Relaxed structures: P41212 SiO2(100) on I-42m Cu2ZnSiTe4(110)

3 cells of SiO2(100) on 2 of Cu2ZnSiTe4(110), with [011] along [1-10]; the film is strained by +0.1% and −2.2% in the plane and +0.0% along its normal. The learned potential PET-MAD placed the film on the substrate, for up to three pairs of terminations. DFT then relaxed up to 6 Å on each side of the interface, with the rest of the substrate held and the rest of the film rigid, and the same atoms of each slab alone.

The interface (24 Cu, 96 O, 60 Si, 48 Te and 12 Zn atoms), relaxed in r2SCAN+rVV10:
240
Lattice="4.8758 6.8615 0 -9.6558 6.8615 0 0 0 60.48" pbc="T T F"
Te -0.811 0.955 7.364
Te -3.201 7.816 7.364
Cu -5.424 7.353 8.141
Cu 1.842 7.353 8.141
Te -2.169 4.313 9.294
Te -4.559 11.174 9.294
Si -2.458 6.844 9.494
Si 4.808 6.844 9.494
Te -7.256 7.66 9.695
Te 0.009 7.66 9.695
Zn -4.376 3.329 10.16
Zn -6.766 10.19 10.16
Te -1.183 0.899 11.629
Cu -1.341 3.469 11.565
Te -3.573 7.761 11.629
Cu -3.731 10.331 11.565
Cu -5.939 6.872 11.737
Cu 1.326 6.872 11.737
Te 1.147 4.329 11.809
Te -1.243 11.191 11.809
Zn 0 0 13.808
Si -4.828 3.431 13.808
Si 2.438 3.431 13.808
Te -2.396 4.201 13.808
Zn -2.39 6.861 13.808
Te -7.145 7.742 13.808
Te 0.12 7.742 13.808
Te -4.786 11.063 13.808
Te -6.08 4.321 15.845
Te 1.186 4.321 15.845
Cu -1.195 3.431 15.912
Cu -6.023 6.862 15.912
Cu 1.243 6.862 15.912
Cu -3.585 10.292 15.912
Te -1.252 0.89 15.98
Te -3.642 7.751 15.98
Si 0 0 18.017
Zn -4.828 3.431 18.017
Zn 2.438 3.431 18.017
Te -2.318 4.312 18.017
Si -2.39 6.861 18.017
Te -7.224 7.632 18.017
Te 0.042 7.632 18.017
Te -4.708 11.173 18.017
Te -1.252 0.89 20.053
Cu -1.195 3.431 20.121
Cu -6.023 6.862 20.121
Cu 1.243 6.862 20.121
Te -3.642 7.751 20.053
Cu -3.585 10.292 20.121
Te -6.08 4.32 20.189
Te 1.186 4.321 20.189
Zn 0 0 22.225
Si -4.828 3.431 22.225
Si 2.438 3.431 22.225
Te -2.396 4.201 22.225
Zn -2.39 6.861 22.225
Te -7.145 7.742 22.225
Te 0.12 7.742 22.225
Te -4.786 11.063 22.225
Cu -1.195 3.431 24.33
Te -6.08 4.32 24.262
Te 1.186 4.321 24.262
Cu -6.023 6.862 24.33
Cu 1.243 6.862 24.33
Cu -3.585 10.292 24.33
Te -1.252 0.89 24.398
Te -3.642 7.751 24.398
Si 0 0 26.434
Zn -4.828 3.431 26.434
Zn 2.438 3.431 26.434
Te -2.318 4.312 26.434
Si -2.39 6.861 26.434
Te -7.224 7.632 26.434
Te 0.042 7.632 26.434
Te -4.708 11.173 26.434
Te -1.314 0.962 28.453
Te 1.118 4.411 28.509
Cu -6.054 6.8 28.528
Te -3.657 7.681 28.491
Cu -3.531 10.208 28.499
Cu -1.245 3.516 28.604
Te -1.162 11.122 28.583
Cu 1.133 6.971 28.669
Si -7.284 10.166 30.397
Te -4.947 11.166 30.378
Zn -9.595 6.938 30.514
Si -4.706 3.397 30.611
Te -7.072 7.695 30.656
Te -2.31 4.243 30.818
Zn -2.422 7.126 30.799
Te 0.154 7.741 30.916
Cu -3.188 10.079 31.672
Cu -0.977 2.339 32.058
O -3.463 8.197 32.127
Te -6.164 4.729 32.261
O 4.068 7.166 32.267
Te 1.102 3.864 32.552
O -2.952 2.3 33.517
Si 4.002 6.353 33.645
Si -4.1 8.263 33.598
O -5.594 8.953 33.726
O -5.543 11.582 33.694
Si -6.483 10.285 33.996
O -4.133 6.727 34.132
O 2.535 6.612 34.334
Si -4.965 5.381 34.392
O -3.152 9.15 34.591
O -1.462 4.453 34.706
O -9.39 6.914 34.659
Si 1.769 7.952 34.673
Si -2.676 3.385 34.758
O -4.04 4.206 34.972
O 0.3 7.638 35.22
O -6.035 5.725 35.518
O -7.062 10.278 35.532
O -2.47 2.11 35.797
Si -2.896 9.566 36.121
O 0.344 2.125 36.243
Si -1.11 5.04 36.2
Si -9.28 7.37 36.197
O -3.121 11.142 36.418
O 0.451 4.732 36.472
O -1.515 6.564 36.502
O -1.369 9.213 36.545
Si 1.331 3.363 36.56
Si -0.528 7.841 36.605
Si -7.044 5.549 36.745
O -7.869 6.921 36.832
O -3.925 8.729 37.033
O -2.164 4.227 37.102
O 4.111 6.608 37.058
O 0.245 7.781 38.022
O 1.801 3.215 38.096
O -6.305 5.378 38.16
Si -2.601 3.817 38.577
Si 3.868 6.105 38.577
Si -4.194 8.392 38.577
O -2.492 2.222 38.779
O -4.086 6.796 38.779
O -5.679 11.37 38.779
O -4.122 4.216 38.929
O 2.347 6.504 38.929
O -5.716 8.791 38.929
Si -5.03 5.533 39.126
Si 1.439 7.82 39.126
Si -6.623 10.107 39.126
O -1.538 4.577 39.523
O -9.601 6.864 39.523
O -3.131 9.151 39.523
O -5.53 5.6 40.656
O 0.939 7.887 40.656
O -7.123 10.174 40.656
Si -1.198 4.95 41.054
Si -9.261 7.237 41.054
Si -2.791 9.524 41.054
O 0.286 1.971 41.256
O -1.307 6.546 41.256
O -2.901 11.12 41.256
O 0.324 4.551 41.406
O -7.739 6.838 41.406
O -1.27 9.125 41.406
Si 1.23 3.235 41.603
Si -6.832 5.522 41.603
Si -0.363 7.809 41.603
O -2.262 4.191 41.999
O 4.207 6.478 41.999
O -3.855 8.765 41.999
O 1.73 3.165 43.132
O -6.332 5.452 43.132
O 0.137 7.739 43.132
Si -2.601 3.817 43.53
Si 3.868 6.105 43.53
Si -4.194 8.392 43.53
O -2.492 2.222 43.732
O -4.086 6.796 43.732
O -5.679 11.37 43.732
O -4.122 4.216 43.882
O 2.347 6.504 43.882
O -5.716 8.791 43.882
Si -5.03 5.533 44.079
Si 1.439 7.82 44.079
Si -6.623 10.107 44.079
O -1.538 4.577 44.476
O -9.601 6.864 44.476
O -3.131 9.151 44.476
O -5.53 5.6 45.609
O 0.939 7.887 45.609
O -7.123 10.174 45.609
Si -1.198 4.95 46.007
Si -9.261 7.237 46.007
Si -2.791 9.524 46.007
O 0.286 1.971 46.209
O -1.307 6.546 46.209
O -2.901 11.12 46.209
O 0.324 4.551 46.359
O -7.739 6.838 46.359
O -1.27 9.125 46.359
Si 1.23 3.235 46.556
Si -6.832 5.522 46.556
Si -0.363 7.809 46.556
O -2.262 4.191 46.952
O 4.207 6.478 46.952
O -3.855 8.765 46.952
O 1.699 3.127 48.102
O -6.363 5.414 48.102
O 0.106 7.701 48.102
Si -2.669 3.707 48.42
Si 3.8 5.994 48.42
Si -4.262 8.281 48.42
O -2.478 2.121 48.544
O -4.071 6.695 48.544
O -5.665 11.27 48.544
O -4.185 4.105 48.764
O 2.284 6.392 48.764
O -5.778 8.68 48.764
Si -5.027 5.472 49.019
Si 1.443 7.759 49.019
Si -6.62 10.046 49.019
O -1.669 4.419 49.503
O -3.262 8.993 49.503
O -4.855 13.567 49.503
Si -0.801 5.229 50.521
Si -8.864 7.516 50.521
Si -2.394 9.803 50.521
O -5.409 5.612 50.557
O 1.061 7.9 50.557
O -7.002 10.187 50.557
O 0.361 2.113 50.847
O -1.232 6.688 50.847
O -2.826 11.262 50.847
O 0.507 4.646 51.092
O -7.555 6.933 51.092
O -1.086 9.22 51.092
Si 1.385 3.293 51.618
Si -6.678 5.58 51.618
Si -0.209 7.867 51.618
O 1.58 3.121 53.107
O -6.482 5.408 53.107
O -0.013 7.696 53.107

The strained slab of P41212 SiO2(100) alone (96 O and 48 Si atoms), relaxed in r2SCAN+rVV10:
144
Lattice="4.8758 6.8615 0 -9.6558 6.8615 0 0 0 34.56" pbc="T T F"
O -3.854 8.657 6.713
O 4.29 6.692 6.751
O -3.062 2.239 8.091
Si 4.079 6.283 8.189
Si -3.992 8.446 8.197
O -5.496 11.467 8.568
O -3.868 6.811 8.731
O 2.589 6.563 8.932
O -5.519 8.788 8.941
Si -6.11 10.208 9.2
Si -2.685 3.321 9.255
O -9.402 6.872 9.345
Si 1.807 7.89 9.251
O -3.009 9.192 9.297
O -1.53 4.457 9.357
O -4.082 4.192 9.465
Si -4.583 5.67 9.469
O 0.383 7.549 9.938
O 2.404 3.426 10.278
O -5.844 5.901 10.345
O -2.439 2.116 10.351
Si -2.782 9.564 10.822
Si -1.206 5.019 10.862
Si -9.323 7.32 10.856
O 0.25 2.071 11.028
O -1.545 6.567 11.149
O -2.976 11.165 11.054
O 0.321 4.685 11.25
Si -0.474 7.788 11.283
O -1.273 9.192 11.276
Si 1.181 3.324 11.354
Si -7.007 5.606 11.458
O -7.875 6.938 11.497
O -2.284 4.257 11.786
O 4.115 6.534 11.755
O -3.87 8.787 11.753
O 0.251 7.719 12.731
O 1.767 3.202 12.844
O -6.318 5.412 12.888
Si -2.601 3.817 13.284
Si 3.868 6.105 13.284
Si -4.194 8.392 13.284
O -2.492 2.222 13.486
O -4.086 6.796 13.486
O -5.679 11.37 13.486
O -4.122 4.216 13.636
O 2.347 6.503 13.636
O -5.716 8.791 13.636
Si -5.03 5.533 13.833
Si 1.44 7.82 13.833
Si -6.623 10.107 13.833
O -1.538 4.577 14.23
O -9.601 6.864 14.23
O -3.131 9.151 14.23
O -5.53 5.6 15.363
O 0.939 7.887 15.363
O -7.123 10.174 15.363
Si -1.198 4.95 15.761
Si -9.261 7.237 15.761
Si -2.791 9.524 15.761
O 0.286 1.971 15.964
O -1.307 6.546 15.964
O -2.901 11.12 15.964
O 0.324 4.551 16.113
O -7.739 6.838 16.113
O -1.27 9.125 16.113
Si 1.23 3.235 16.31
Si -6.832 5.522 16.31
Si -0.363 7.809 16.31
O -2.262 4.191 16.706
O 4.207 6.478 16.706
O -3.855 8.765 16.706
O 1.73 3.165 17.84
O -6.332 5.452 17.84
O 0.137 7.739 17.84
Si -2.601 3.817 18.237
Si 3.868 6.105 18.237
Si -4.194 8.392 18.237
O -2.492 2.222 18.439
O -4.086 6.796 18.439
O -5.679 11.37 18.439
O -4.122 4.216 18.589
O 2.347 6.503 18.589
O -5.716 8.791 18.589
Si -5.03 5.533 18.786
Si 1.44 7.82 18.786
Si -6.623 10.107 18.786
O -1.538 4.577 19.183
O -9.601 6.864 19.183
O -3.131 9.151 19.183
O -5.53 5.6 20.316
O 0.939 7.887 20.316
O -7.123 10.174 20.316
Si -1.198 4.95 20.714
Si -9.261 7.237 20.714
Si -2.791 9.524 20.714
O 0.286 1.971 20.916
O -1.307 6.546 20.916
O -2.901 11.12 20.916
O 0.324 4.551 21.066
O -7.739 6.838 21.066
O -1.27 9.125 21.066
Si 1.23 3.235 21.263
Si -6.832 5.522 21.263
Si -0.363 7.809 21.263
O -2.262 4.191 21.659
O 4.207 6.478 21.659
O -3.855 8.765 21.659
O 1.699 3.127 22.809
O -6.363 5.414 22.809
O 0.106 7.701 22.809
Si -2.669 3.706 23.128
Si 3.8 5.994 23.128
Si -4.262 8.281 23.128
O -2.478 2.121 23.252
O -4.071 6.695 23.252
O -5.665 11.269 23.252
O -4.185 4.105 23.472
O 2.284 6.392 23.472
O -5.778 8.68 23.472
Si -5.026 5.472 23.726
Si 1.443 7.759 23.726
Si -6.62 10.046 23.726
O -1.668 4.419 24.21
O -3.262 8.993 24.21
O -4.855 13.567 24.21
Si -0.801 5.229 25.228
Si -8.864 7.516 25.228
Si -2.395 9.803 25.228
O -5.409 5.612 25.264
O 1.061 7.899 25.264
O -7.002 10.187 25.264
O 0.361 2.113 25.554
O -1.232 6.687 25.554
O -2.826 11.262 25.554
O 0.507 4.646 25.799
O -7.555 6.933 25.799
O -1.086 9.22 25.799
Si 1.385 3.293 26.326
Si -6.678 5.58 26.326
Si -0.209 7.867 26.326
O 1.58 3.121 27.814
O -6.482 5.408 27.814
O -0.013 7.695 27.814

The interface (24 Cu, 96 O, 60 Si, 48 Te and 12 Zn atoms), relaxed in r2SCAN+rVV10:
240
Lattice="4.8758 6.8615 0 -9.6558 6.8615 0 0 0 60.48" pbc="T T F"
Te -0.811 0.955 7.565
Te -3.201 7.816 7.565
Cu -5.424 7.353 8.341
Cu 1.842 7.353 8.341
Te -2.169 4.313 9.494
Te -4.559 11.174 9.494
Si -2.458 6.844 9.694
Si 4.808 6.844 9.694
Te -7.256 7.66 9.895
Te 0.009 7.66 9.895
Zn -4.376 3.329 10.361
Zn -6.766 10.19 10.361
Te -1.183 0.899 11.829
Cu -1.341 3.469 11.765
Te -3.573 7.761 11.829
Cu -3.731 10.331 11.765
Cu -5.939 6.872 11.937
Cu 1.326 6.872 11.937
Te 1.147 4.329 12.009
Te -1.243 11.191 12.009
Zn 0 0 14.008
Si -4.828 3.431 14.008
Si 2.438 3.431 14.008
Te -2.396 4.201 14.008
Zn -2.39 6.861 14.008
Te -7.145 7.742 14.008
Te 0.12 7.742 14.008
Te -4.786 11.063 14.008
Te -6.08 4.321 16.045
Te 1.186 4.321 16.045
Cu -1.195 3.431 16.113
Cu -6.023 6.862 16.113
Cu 1.243 6.862 16.113
Cu -3.585 10.292 16.113
Te -1.252 0.89 16.18
Te -3.642 7.751 16.18
Si 0 0 18.217
Zn -4.828 3.431 18.217
Zn 2.438 3.431 18.217
Te -2.318 4.312 18.217
Si -2.39 6.861 18.217
Te -7.224 7.632 18.217
Te 0.042 7.632 18.217
Te -4.708 11.173 18.217
Te -1.252 0.89 20.253
Cu -1.195 3.431 20.321
Cu -6.023 6.862 20.321
Cu 1.243 6.862 20.321
Te -3.642 7.751 20.253
Cu -3.585 10.292 20.321
Te -6.08 4.32 20.389
Te 1.186 4.321 20.389
Zn 0 0 22.426
Si -4.828 3.431 22.426
Si 2.438 3.431 22.426
Te -2.396 4.201 22.426
Zn -2.39 6.861 22.426
Te -7.145 7.742 22.426
Te 0.12 7.742 22.426
Te -4.786 11.063 22.426
Cu -1.195 3.431 24.53
Te -6.08 4.32 24.462
Te 1.186 4.321 24.462
Cu -6.023 6.862 24.53
Cu 1.243 6.862 24.53
Cu -3.585 10.292 24.53
Te -1.252 0.89 24.598
Te -3.642 7.751 24.598
Si 0 0 26.634
Zn -4.828 3.431 26.634
Zn 2.438 3.431 26.634
Te -2.318 4.312 26.634
Si -2.39 6.861 26.634
Te -7.224 7.632 26.634
Te 0.042 7.632 26.634
Te -4.708 11.173 26.634
Cu -3.512 10.144 28.626
Cu -1.171 3.462 28.722
Te 3.575 7.777 28.653
Te 1.203 4.313 28.761
Te -6.109 4.389 28.759
Cu 1.148 6.862 28.804
Cu -6.018 6.967 28.825
Te -3.532 7.634 28.76
Zn -9.276 6.753 30.319
Si 0.026 10.191 30.69
Te -4.713 11.029 30.715
Te -2.432 4.177 30.81
Si -7.161 10.29 30.778
Te 0.258 7.742 31.03
Te -7.028 7.764 31.127
Zn -1.938 6.534 31.918
Te 1.022 4.754 32.387
Cu -1.191 3.287 32.696
Te -5.891 4.277 32.787
Cu -3.514 10.883 32.818
O -2.445 6.624 33.725
O -1.139 2.242 34.235
O -4.323 10.992 34.537
O -0.472 8.037 34.779
Si -0.688 9.625 34.846
Si 1.006 4.845 34.894
Si -1.471 6.738 34.971
O -0.468 5.452 35.125
O -8.757 7.62 35.098
Si -0.033 2.141 35.322
O -7.013 5.603 35.345
O 1.102 3.322 35.408
Si -7.311 7.129 35.368
O -2.088 9.894 35.616
Si -3.153 11.115 35.563
O -4.358 3.454 35.667
O 2.09 5.761 35.665
O -6.134 8.12 35.697
O -2.188 6.842 36.442
O -0.529 1.988 36.855
O -3.635 11.396 37.081
Si -4.13 3.878 37.208
Si 2.266 6.169 37.221
Si -5.735 8.508 37.253
O -4.287 5.481 37.36
O 2.033 7.745 37.474
O -4.224 8.087 37.545
O -5.939 10.076 37.486
O -2.618 3.489 37.627
Si -3.299 6.745 37.594
O 3.779 5.821 37.686
Si -1.819 2.097 37.797
Si -5.014 11.344 37.891
O 1.205 5.332 38.105
O -6.825 7.644 38.098
O -0.34 9.974 38.131
O -2.736 6.653 39.111
O -1.287 2.019 39.316
O -4.543 11.205 39.419
Si 0.891 4.982 39.647
Si -7.172 7.269 39.647
Si -0.702 9.556 39.647
O 0.999 3.386 39.849
O -7.063 5.673 39.849
O -0.594 7.96 39.849
O -0.631 5.381 39.999
O -8.693 7.668 39.999
O -2.224 9.955 39.999
Si 0.055 2.123 40.197
Si -1.538 6.697 40.197
Si -3.131 11.271 40.197
O -4.516 3.454 40.594
O 1.953 5.741 40.594
O -6.109 8.028 40.594
O -0.445 2.19 41.726
O -2.038 6.764 41.726
O -3.631 11.338 41.726
Si -4.176 3.827 42.124
Si 2.293 6.114 42.124
Si -5.769 8.402 42.124
O -4.285 5.423 42.327
O 2.184 7.71 42.327
O -5.878 9.997 42.327
O -2.654 3.428 42.476
O 3.815 5.715 42.476
O -4.247 8.002 42.476
Si -1.747 2.112 42.673
Si -3.341 6.686 42.673
Si -4.934 11.261 42.673
O 1.229 5.355 43.07
O -6.833 7.642 43.07
O -0.364 9.93 43.07
O -1.247 2.042 44.203
O -2.841 6.616 44.203
O -4.434 11.191 44.203
Si 0.891 4.982 44.6
Si -7.172 7.269 44.6
Si -0.702 9.556 44.6
O 0.999 3.386 44.802
O -7.063 5.673 44.802
O -0.594 7.96 44.802
O -0.631 5.381 44.952
O -8.693 7.668 44.952
O -2.224 9.955 44.952
Si 0.055 2.123 45.15
Si -1.538 6.697 45.15
Si -3.131 11.271 45.15
O -4.516 3.454 45.547
O 1.953 5.741 45.547
O -6.109 8.028 45.547
O -0.445 2.19 46.679
O -2.038 6.764 46.679
O -3.631 11.338 46.679
Si -4.176 3.827 47.077
Si 2.293 6.114 47.077
Si -5.769 8.402 47.077
O -4.285 5.423 47.28
O 2.184 7.71 47.28
O -5.878 9.997 47.28
O -2.654 3.428 47.429
O 3.815 5.715 47.429
O -4.247 8.002 47.429
Si -1.747 2.112 47.626
Si -3.341 6.686 47.626
Si -4.934 11.261 47.626
O 1.229 5.355 48.022
O -6.833 7.642 48.022
O -0.364 9.93 48.022
O -1.235 2.046 49.164
O -2.828 6.62 49.164
O -4.422 11.195 49.164
Si 0.934 4.993 49.567
Si -7.129 7.28 49.567
Si -0.659 9.568 49.567
O 1.037 3.387 49.752
O -7.025 5.674 49.752
O -0.556 7.961 49.752
O -0.608 5.37 49.912
O -8.671 7.657 49.912
O -2.202 9.944 49.912
Si 0.106 2.123 50.074
Si -1.487 6.698 50.074
Si -3.08 11.272 50.074
O -4.44 3.477 50.456
O 2.029 5.764 50.456
O -6.033 8.051 50.456
O -0.528 2.235 51.591
O -2.122 6.809 51.591
O -3.715 11.383 51.591
Si -2.039 2.201 52.025
Si -3.632 6.775 52.025
Si -5.226 11.35 52.025
Si -4.454 3.767 52.099
Si 2.015 6.055 52.099
Si -6.047 8.342 52.099
O -4.418 5.446 52.176
O 2.051 7.733 52.176
O -6.011 10.02 52.176
O -2.784 3.516 52.414
O 3.685 5.803 52.414
O -4.377 8.09 52.414
O 0.948 5.334 52.908
O -7.115 7.622 52.908
O -0.646 9.909 52.908

The strained slab of P41212 SiO2(100) alone (96 O and 48 Si atoms), relaxed in r2SCAN+rVV10:
144
Lattice="4.8758 6.8615 0 -9.6558 6.8615 0 0 0 32" pbc="T T F"
O -1.586 2.023 6.848
O -4.766 11.181 6.845
O -3.181 6.604 6.851
O 0.885 3.293 7.293
O -7.167 5.58 7.302
O -0.706 7.866 7.299
O -0.777 5.35 7.361
O -8.833 7.638 7.367
O -2.37 9.922 7.36
Si -0.251 2.046 7.58
Si 0.659 4.808 7.557
Si -1.846 6.621 7.582
Si -7.398 7.095 7.561
Si -0.934 9.381 7.558
Si -3.435 11.198 7.58
O -4.624 3.429 8.036
O 1.845 5.716 8.037
O -6.212 8.006 8.037
O -0.358 2.153 9.239
O -1.952 6.72 9.241
O -3.546 11.296 9.239
Si -4.159 3.85 9.554
Si 2.311 6.138 9.555
Si -5.75 8.425 9.556
O -2.637 3.438 9.848
O -4.299 5.431 9.761
O 3.833 5.726 9.847
O 2.171 7.719 9.76
O -4.228 8.014 9.85
O -5.891 10.005 9.762
Si -1.729 2.115 10.082
Si -3.323 6.688 10.083
Si -4.916 11.264 10.082
O 1.235 5.337 10.468
O -6.828 7.623 10.467
O -0.36 9.911 10.467
O -1.298 2.058 11.641
O -2.892 6.632 11.643
O -4.484 11.208 11.641
Si 0.868 4.976 12.004
Si -7.195 7.263 12.004
Si -0.726 9.55 12.004
O 0.976 3.38 12.206
O -7.087 5.667 12.206
O -0.617 7.954 12.206
O -0.654 5.375 12.356
O -8.717 7.662 12.356
O -2.247 9.949 12.356
Si 0.032 2.117 12.553
Si -1.561 6.691 12.553
Si -3.155 11.265 12.553
O -4.539 3.448 12.95
O 1.93 5.735 12.95
O -6.132 8.022 12.95
O -0.468 2.184 14.083
O -2.061 6.758 14.083
O -3.655 11.333 14.083
Si -4.199 3.821 14.481
Si 2.27 6.108 14.481
Si -5.792 8.396 14.481
O -4.308 5.417 14.683
O 2.161 7.704 14.683
O -5.901 9.991 14.683
O -2.677 3.422 14.833
O 3.792 5.709 14.833
O -4.271 7.997 14.833
Si -1.771 2.106 15.03
Si -3.364 6.68 15.03
Si -4.957 11.255 15.03
O 1.206 5.349 15.426
O -6.856 7.636 15.426
O -0.387 9.924 15.426
O -1.271 2.036 16.559
O -2.864 6.611 16.559
O -4.457 11.185 16.559
Si 0.868 4.976 16.957
Si -7.195 7.263 16.957
Si -0.726 9.55 16.957
O 0.976 3.38 17.159
O -7.087 5.667 17.159
O -0.617 7.954 17.159
O -0.654 5.375 17.309
O -8.717 7.662 17.309
O -2.247 9.949 17.309
Si 0.032 2.117 17.506
Si -1.561 6.691 17.506
Si -3.155 11.265 17.506
O -4.539 3.448 17.903
O 1.93 5.735 17.903
O -6.132 8.022 17.903
O -0.468 2.184 19.035
O -2.061 6.758 19.035
O -3.655 11.333 19.035
Si -4.199 3.821 19.434
Si 2.27 6.108 19.434
Si -5.792 8.396 19.434
O -4.308 5.417 19.636
O 2.161 7.704 19.636
O -5.901 9.991 19.636
O -2.677 3.422 19.786
O 3.792 5.709 19.786
O -4.271 7.997 19.786
Si -1.771 2.106 19.983
Si -3.364 6.68 19.983
Si -4.957 11.255 19.983
O 1.206 5.349 20.379
O -6.856 7.636 20.379
O -0.387 9.924 20.379
O -1.258 2.04 21.52
O -2.852 6.615 21.52
O -4.445 11.189 21.52
Si 0.911 4.987 21.923
Si -7.152 7.274 21.923
Si -0.683 9.562 21.923
O 1.014 3.381 22.108
O -7.048 5.668 22.108
O -0.579 7.955 22.108
O -0.632 5.364 22.269
O -8.694 7.651 22.269
O -2.225 9.939 22.269
Si 0.083 2.118 22.431
Si -1.51 6.692 22.431
Si -3.103 11.266 22.431
O -4.463 3.471 22.813
O 2.006 5.758 22.813
O -6.056 8.045 22.813
O -0.551 2.229 23.947
O -2.145 6.803 23.947
O -3.738 11.378 23.947
Si -2.062 2.195 24.381
Si -3.656 6.769 24.381
Si -5.249 11.344 24.381
Si -4.477 3.762 24.456
O -4.441 5.44 24.533
Si 1.992 6.049 24.456
O 2.028 7.727 24.533
Si -6.07 8.336 24.456
O -6.035 10.014 24.533
O -2.807 3.51 24.77
O 3.662 5.798 24.77
O -4.401 8.085 24.77
O 0.925 5.329 25.264
O -7.138 7.616 25.264
O -0.669 9.903 25.264
